Relaxed structures from a DFT study of these cases:
- solid Cu(C8H5F3NO)2 (C8H5F3NO has SMILES [O-]C(=Cc1ccccn1)C(F)(F)F); molecular crystal, 2 formula units per primitive cell
- gaseous Cu(C8H5F3NO)2 (C8H5F3NO has SMILES [O-]C(=Cc1ccccn1)C(F)(F)F); 2 formula units per primitive cell

They can include metastable forms, forms that only their symmetry keeps from distorting, and reference structures, such as a clean host or a free molecule. Many lattices were held, and may come from another functional.

The crystal (Cu(C8H5F3NO)2, net moment 2 μB), relaxed in rev-vdW-DF2 with the lattice free:
{"group": "P-1", "cell": {"a": 8.211, "b": 9.931, "c": 10.693, "alpha": 87.75, "beta": 73.2, "gamma": 68.9}, "sites": [["C", "2i", 0.0202, 0.1449, 0.7981], ["C", "2i", 0.0357, 0.6993, 0.5742], ["C", "2i", 0.0542, 0.2676, 0.0084], ["C", "2i", 0.0643, 0.6469, 0.0578], ["C", "2i", 0.0842, 0.7106, 0.164], ["C", "2i", 0.1115, 0.1621, 0.351], ["C", "2i", 0.1438, 0.0636, 0.8661], ["C", "2i", 0.2379, 0.0759, 0.408], ["C", "2i", 0.2584, 0.9163, 0.8194], ["C", "2i", 0.3739, 0.9375, 0.3522], ["C", "2i", 0.3801, 0.3403, 0.7387], ["C", "2i", 0.4002, 0.2876, 0.6137], ["C", "2i", 0.4038, 0.836, 0.8616], ["C", "2i", 0.4764, 0.8506, 0.4312], ["C", "2i", 0.4799, 0.2499, 0.814], ["C", "2i", 0.4885, 0.3202, 0.1938], ["Cu", "2i", 0.2866, 0.0093, 0.0983], ["F", "2i", 0.0003, 0.6575, 0.4681], ["F", "2i", 0.0596, 0.586, 0.6525], ["F", "2i", 0.2019, 0.7148, 0.529], ["F", "2i", 0.304, 0.3537, 0.2249], ["F", "2i", 0.4735, 0.5852, 0.8975], ["F", "2i", 0.4763, 0.646, 0.6971], ["H", "2i", 0.0115, 0.0913, 0.7142], ["H", "2i", 0.0687, 0.3109, 0.095], ["H", "2i", 0.1421, 0.5331, 0.0251], ["H", "2i", 0.1788, 0.6475, 0.217], ["H", "2i", 0.2256, 0.8677, 0.7448], ["H", "2i", 0.232, 0.1105, 0.5051], ["H", "2i", 0.2884, 0.4499, 0.7775], ["H", "2i", 0.3229, 0.3548, 0.5517], ["H", "2i", 0.4507, 0.8934, 0.5304], ["H", "2i", 0.4652, 0.2849, 0.9133], ["N", "2i", 0.1539, 0.1259, 0.9739], ["N", "2i", 0.402, 0.8868, 0.2275], ["O", "2i", 0.0929, 0.1412, 0.2375], ["O", "2i", 0.4635, 0.8731, 0.951]]}

A free molecule (16 C, 1 Cu, 6 F, 10 H, 2 N and 2 O atoms, net moment 1 μB), relaxed in rev-vdW-DF2:
37
pbc="F F F"
H -3.171 4.061 -2.675
H 2.301 -2.685 4.605
H -4.187 1.969 -1.666
H 3.33 -0.613 3.567
H -0.688 4.296 -2.669
H 0.316 -3.708 3.493
H 1.44 3.513 -2.169
H -1.275 -3.774 1.804
H -2.656 0.245 -0.73
H 2.317 0.29 1.481
F 4.065 2.118 -0.067
F 3.736 3.271 -1.909
F 4.174 1.123 -2.021
F -2.539 -3.709 -1.604
F -3.859 -2.443 -0.389
F -3.072 -4.322 0.436
O 1.824 0.588 -0.612
O -1.289 -1.434 -0.574
C -2.542 3.282 -2.243
C 1.886 -2.245 3.696
C -3.109 2.128 -1.688
C 2.46 -1.101 3.128
C -1.168 3.416 -2.238
C 0.785 -2.811 3.086
C 1.08 2.595 -1.711
C -0.897 -2.884 1.305
C -2.265 1.17 -1.154
C 1.895 -0.585 1.974
C -0.341 2.411 -1.678
C 0.238 -2.248 1.906
C 2.011 1.724 -1.211
C -1.542 -2.464 0.173
N -0.918 1.294 -1.134
N 0.811 -1.124 1.371
C 3.495 2.069 -1.312
C -2.751 -3.246 -0.338
Cu 0.106 -0.167 -0.234
